Relaxed structures: Fm-3m Ag(111) on P63/mmc K3P(10-10)

8 cells of Ag(111) on 1 of K3P(10-10), with [10-1] along [1-210]; the film is strained by −0.3% and −2.3% in the plane and +1.2% along its normal. The learned potential PET-MAD placed the film on the substrate, for up to three pairs of terminations. DFT then relaxed up to 6 Å on each side of the interface, with the rest of the substrate held and the rest of the film rigid, and the same atoms of each slab alone.

The interface (40 Ag, 30 K and 10 P atoms), relaxed in r2SCAN+rVV10:
80
Lattice="5.6418 0 0 0 9.967 0 0 0 50.4" pbc="T T F"
K 2.826 7.478 6.985
K 5.64 0.736 8.512
K 5.637 4.244 8.504
P 5.631 7.471 8.755
P 2.815 2.488 10.133
K 2.814 5.769 10.304
K 2.818 9.175 10.311
K 5.638 2.49 11.804
K 0 7.466 11.969
K 2.821 0.808 13.538
K 2.821 4.175 13.538
P 2.821 7.475 13.538
P 0 2.492 15.167
K 0 5.792 15.167
K 0 9.159 15.167
K 2.821 2.492 16.796
K 2.821 7.475 16.796
K 0 0.808 18.424
K 0 4.175 18.424
P 0 7.475 18.424
P 2.821 2.492 20.053
K 2.821 5.792 20.053
K 2.821 9.159 20.053
K 0 2.492 21.682
K 0 7.475 21.682
K 2.821 0.808 23.31
K 2.821 4.175 23.31
P 2.821 7.475 23.31
P 0 2.492 24.939
K 0 5.792 24.939
K 0 9.159 24.939
K 2.819 2.497 26.53
K 2.833 7.475 26.806
K 0.006 0.757 28.163
K 5.618 4.293 28.273
P 0.02 7.507 28.282
P 2.799 2.495 29.64
K 2.824 9.263 30.481
K 2.755 5.667 30.555
K 5.617 2.352 31.169
Ag 2.951 3.135 33.69
Ag 4.367 5.632 33.839
Ag 0.139 8.127 33.776
Ag 2.958 8.114 33.844
Ag 1.547 0.645 33.853
Ag 4.364 0.638 33.875
Ag 1.546 5.634 33.859
Ag 0.136 3.171 34.032
Ag 2.955 1.521 36.217
Ag 0.135 6.493 36.232
Ag 2.958 6.494 36.245
Ag 1.547 8.974 36.234
Ag 4.369 8.971 36.24
Ag 0.137 1.486 36.275
Ag 1.565 4.003 36.268
Ag 4.347 4.004 36.262
Ag 1.546 2.351 38.625
Ag 4.367 2.351 38.625
Ag 0.136 4.843 38.625
Ag 2.957 4.843 38.625
Ag 1.546 7.335 38.625
Ag 4.367 7.335 38.625
Ag 0.136 9.826 38.625
Ag 2.957 9.826 38.625
Ag 1.547 0.693 41.002
Ag 4.368 0.693 41.002
Ag 0.136 3.185 41.002
Ag 2.957 3.185 41.002
Ag 1.547 5.677 41.002
Ag 4.368 5.677 41.002
Ag 0.136 8.168 41.002
Ag 2.957 8.168 41.002
Ag 0.136 1.533 43.391
Ag 2.956 1.533 43.391
Ag 1.546 4.024 43.391
Ag 4.367 4.024 43.391
Ag 0.136 6.516 43.391
Ag 2.956 6.516 43.391
Ag 1.546 9.008 43.391
Ag 4.367 9.008 43.391

The slab of P63/mmc K3P(10-10) alone (30 K and 10 P atoms), relaxed in r2SCAN+rVV10:
40
Lattice="5.6418 0 0 0 9.967 0 0 0 38.4" pbc="T T F"
K 2.826 7.478 6.95
K 5.64 0.736 8.478
K 5.637 4.244 8.469
P 5.631 7.471 8.72
P 2.815 2.488 10.098
K 2.814 5.769 10.269
K 2.818 9.175 10.276
K 5.638 2.49 11.769
K 0 7.466 11.934
K 2.821 0.808 13.504
K 2.821 4.175 13.504
P 2.821 7.475 13.504
P 0 2.492 15.132
K 0 5.792 15.132
K 0 9.159 15.132
K 2.821 2.492 16.761
K 2.821 7.475 16.761
K 0 0.808 18.39
K 0 4.175 18.39
P 0 7.475 18.39
P 2.821 2.492 20.018
K 2.821 5.792 20.018
K 2.821 9.159 20.018
K 0 2.492 21.647
K 0 7.475 21.647
K 2.821 0.808 23.276
K 2.821 4.175 23.276
P 2.821 7.475 23.276
P 0 2.492 24.904
K 0 5.792 24.904
K 0 9.159 24.904
K 2.823 2.482 26.484
K 2.824 7.47 26.638
K 0.002 0.792 28.134
K 0.007 4.204 28.131
P 0.002 7.477 28.314
P 2.817 2.494 29.69
K 2.829 5.724 29.925
K 2.827 9.23 29.935
K 0.008 2.503 31.45

The strained slab of Fm-3m Ag(111) alone (40 Ag atoms), relaxed in r2SCAN+rVV10:
40
Lattice="5.6418 0 0 0 9.967 0 0 0 23.04" pbc="T T F"
Ag 1.549 0.658 6.754
Ag 4.37 0.658 6.755
Ag 0.138 3.149 6.758
Ag 2.959 3.151 6.753
Ag 1.549 5.642 6.754
Ag 4.37 5.643 6.753
Ag 0.139 8.134 6.754
Ag 2.959 8.134 6.754
Ag 2.959 1.512 9.146
Ag 1.548 4.004 9.148
Ag 4.37 4.004 9.147
Ag 0.138 6.495 9.147
Ag 2.959 6.495 9.148
Ag 1.549 8.987 9.148
Ag 4.369 8.987 9.148
Ag 0.138 1.511 9.15
Ag 1.547 2.369 11.521
Ag 4.368 2.369 11.521
Ag 0.137 4.861 11.521
Ag 2.958 4.861 11.521
Ag 1.547 7.353 11.521
Ag 4.368 7.353 11.521
Ag 0.137 9.844 11.521
Ag 2.958 9.844 11.521
Ag 1.548 0.711 13.898
Ag 4.368 0.711 13.898
Ag 0.137 3.203 13.898
Ag 2.958 3.203 13.898
Ag 1.548 5.694 13.898
Ag 4.368 5.694 13.898
Ag 0.137 8.186 13.898
Ag 2.958 8.186 13.898
Ag 0.136 1.55 16.287
Ag 2.957 1.55 16.287
Ag 1.547 4.042 16.287
Ag 4.368 4.042 16.287
Ag 0.136 6.534 16.287
Ag 2.957 6.534 16.287
Ag 1.547 9.026 16.287
Ag 4.368 9.026 16.287
